Relaxed crystal structures

LiTb3Ir2 (P-3m1), relaxed in r2SCAN:
{"group": "P-3m1", "cell": {"a": 4.866, "c": 12.09}, "sites": [["Li", "2d", "1/3", "2/3", 0.1708], ["Tb", "2c", 0, 0, 0.2577], ["Tb", "2d", "1/3", "2/3", 0.423], ["Tb", "2d", "1/3", "2/3", 0.917], ["Ir", "1a", 0, 0, 0], ["Ir", "1b", 0, 0, 0.5], ["Ir", "2d", "1/3", "2/3", 0.6732]]}

LiMo2N3 (P63/mcm), relaxed in r2SCAN:
{"group": "P6_3/mcm", "cell": {"a": 5.007, "c": 10.45}, "sites": [["Li", "4d", "1/3", "2/3", 0], ["Mo", "2b", 0, 0, 0], ["Mo", "6g", 0.3377, 0, 0.25], ["N", "12k", 0.6721, 0, 0.1276]]}

Li2WMo3N6 (P63/mcm), relaxed in r2SCAN:
{"group": "P6_3/mcm", "cell": {"a": 5.009, "c": 10.377}, "sites": [["Li", "4d", "1/3", "2/3", 0], ["W", "2b", 0, 0, 0], ["Mo", "6g", 0.3404, 0, 0.25], ["N", "12k", 0.6738, 0, 0.125]]}

LiNbTcN3 (P63mc), relaxed in r2SCAN:
{"group": "P6_3mc", "cell": {"a": 2.915, "c": 16.111}, "sites": [["Li", "2a", 0, 0, 0], ["Nb", "2b", "1/3", "2/3", 0.6562], ["Tc", "2b", "1/3", "2/3", 0.8332], ["N", "2b", "1/3", "2/3", 0.0817], ["N", "2b", "1/3", "2/3", 0.2477], ["N", "2b", "1/3", "2/3", 0.4067]]}

LiNbTcN3 (Pnma), no spin, relaxed in r2SCAN:
{"group": "Pnma", "cell": {"a": 16.199, "b": 2.901, "c": 5.002}, "sites": [["Li", "4c", 0.0034, 0.25, 0.2516], ["Nb", "4c", 0.1586, 0.25, 0.9154], ["Tc", "4c", 0.3352, 0.25, 0.9202], ["N", "4c", 0.2498, 0.25, 0.5856], ["N", "4c", 0.0876, 0.25, 0.5765], ["N", "4c", 0.4139, 0.25, 0.5872]]}

Li2Mo6N9H (P3m1), relaxed in r2SCAN:
{"group": "P3m1", "cell": {"a": 2.871, "c": 24.048}, "sites": [["H", "1b", "1/3", "2/3", 0.013], ["N", "1b", "1/3", "2/3", 0.0579], ["Mo", "1c", "2/3", "1/3", 0.1082], ["N", "1b", "1/3", "2/3", 0.1659], ["Mo", "1c", "2/3", "1/3", 0.2256], ["N", "1b", "1/3", "2/3", 0.2761], ["Li", "1a", 0, 0, 0.3345], ["N", "1c", "2/3", "1/3", 0.3925], ["Mo", "1b", "1/3", "2/3", 0.4433], ["N", "1c", "2/3", "1/3", 0.5021], ["Mo", "1b", "1/3", "2/3", 0.5609], ["N", "1c", "2/3", "1/3", 0.6116], ["Li", "1a", 0, 0, 0.67], ["N", "1b", "1/3", "2/3", 0.7281], ["Mo", "1c", "2/3", "1/3", 0.779], ["N", "1b", "1/3", "2/3", 0.8373], ["Mo", "1c", "2/3", "1/3", 0.8971], ["N", "1b", "1/3", "2/3", 0.9459]]}

LiMo2N3 (R-3m), relaxed in PBEsol:
{"group": "R-3m", "cell": {"a": 2.857, "c": 23.937}, "sites": [["N", "3a", 0, 0, 0], ["Li", "3b", 0, 0, 0.5], ["Mo", "6c", 0, 0, 0.2753], ["N", "6c", 0, 0, 0.1087]]}

Li2MgMo6CN8 (R3m), relaxed in r2SCAN:
{"group": "R3m", "cell": {"a": 2.885, "c": 72.791}, "sites": [["N", "3a", 0, 0, 0.3333], ["Mo", "3a", 0, 0, 0.6833], ["C", "3a", 0, 0, 0.37], ["Mo", "3a", 0, 0, 0.722], ["N", "3a", 0, 0, 0.4068], ["Mg", "3a", 0, 0, 0.091], ["N", "3a", 0, 0, 0.777], ["Mo", "3a", 0, 0, 0.4612], ["N", "3a", 0, 0, 0.8137], ["Mo", "3a", 0, 0, 0.5], ["N", "3a", 0, 0, 0.8499], ["Li", "3a", 0, 0, 0.2027], ["N", "3a", 0, 0, 0.5551], ["Mo", "3a", 0, 0, 0.9052], ["N", "3a", 0, 0, 0.5912], ["Mo", "3a", 0, 0, 0.944], ["N", "3a", 0, 0, 0.6274], ["Li", "3a", 0, 0, 0.9817]]}

Li2Zr7S9 (P-31m), relaxed in r2SCAN:
{"group": "P-31m", "cell": {"a": 6.412, "c": 8.957}, "sites": [["Zr", "1a", 0, 0, 0], ["Li", "2c", "1/3", "2/3", 0], ["S", "6k", 0.3522, 0, 0.1611], ["Zr", "6k", 0.7, 0, 0.3239], ["S", "1b", 0, 0, 0.5], ["S", "2d", "1/3", "2/3", 0.5]]}

Li2Zr7S9 (P-6m2), relaxed in r2SCAN:
{"group": "P-6m2", "cell": {"a": 3.497, "c": 30.169}, "sites": [["Zr", "1e", "2/3", "1/3", 0], ["S", "2h", "1/3", "2/3", 0.054], ["Li", "2g", 0, 0, 0.1087], ["S", "2i", "2/3", "1/3", 0.1608], ["Zr", "2h", "1/3", "2/3", 0.2142], ["S", "2i", "2/3", "1/3", 0.2722], ["Zr", "2h", "1/3", "2/3", 0.3287], ["S", "2i", "2/3", "1/3", 0.3861], ["Zr", "2h", "1/3", "2/3", 0.443], ["S", "1f", "2/3", "1/3", 0.5]]}

Li2Zr7S9 (P3m1), relaxed in PBEsol:
{"group": "P3m1", "cell": {"a": 3.455, "c": 29.768}, "sites": [["Zr", "1c", "2/3", "1/3", 0], ["S", "1b", "1/3", "2/3", 0.0537], ["Li", "1a", 0, 0, 0.1095], ["S", "1c", "2/3", "1/3", 0.1592], ["Zr", "1b", "1/3", "2/3", 0.2135], ["S", "1c", "2/3", "1/3", 0.2711], ["Zr", "1b", "1/3", "2/3", 0.3278], ["S", "1c", "2/3", "1/3", 0.3851], ["Zr", "1b", "1/3", "2/3", 0.4422], ["S", "1c", "2/3", "1/3", 0.4992], ["Zr", "1b", "1/3", "2/3", 0.5563], ["S", "1c", "2/3", "1/3", 0.6133], ["Zr", "1b", "1/3", "2/3", 0.6707], ["S", "1c", "2/3", "1/3", 0.7273], ["Zr", "1b", "1/3", "2/3", 0.785], ["S", "1c", "2/3", "1/3", 0.8395], ["Li", "1b", "1/3", "2/3", 0.8908], ["S", "1a", 0, 0, 0.9462]]}

LiRuP (P4/nmm), relaxed in PBEsol:
{"group": "P4/nmm", "origin": 2, "cell": {"a": 3.934, "c": 5.814}, "sites": [["Ru", "2a", 0.75, 0.25, 0], ["P", "2c", 0.25, 0.25, 0.2109], ["Li", "2c", 0.25, 0.25, 0.6509]]}

Li2Zr7S9 (P-3m1), relaxed in r2SCAN:
{"group": "P-3m1", "cell": {"a": 3.507, "c": 30.006}, "sites": [["Zr", "1a", 0, 0, 0], ["S", "2d", "1/3", "2/3", 0.0531], ["Li", "2d", "1/3", "2/3", 0.8898], ["S", "2c", 0, 0, 0.1597], ["Zr", "2d", "1/3", "2/3", 0.2138], ["S", "2c", 0, 0, 0.2717], ["Zr", "2d", "1/3", "2/3", 0.3286], ["S", "2c", 0, 0, 0.3859], ["Zr", "2d", "1/3", "2/3", 0.4427], ["S", "1b", 0, 0, 0.5]]}
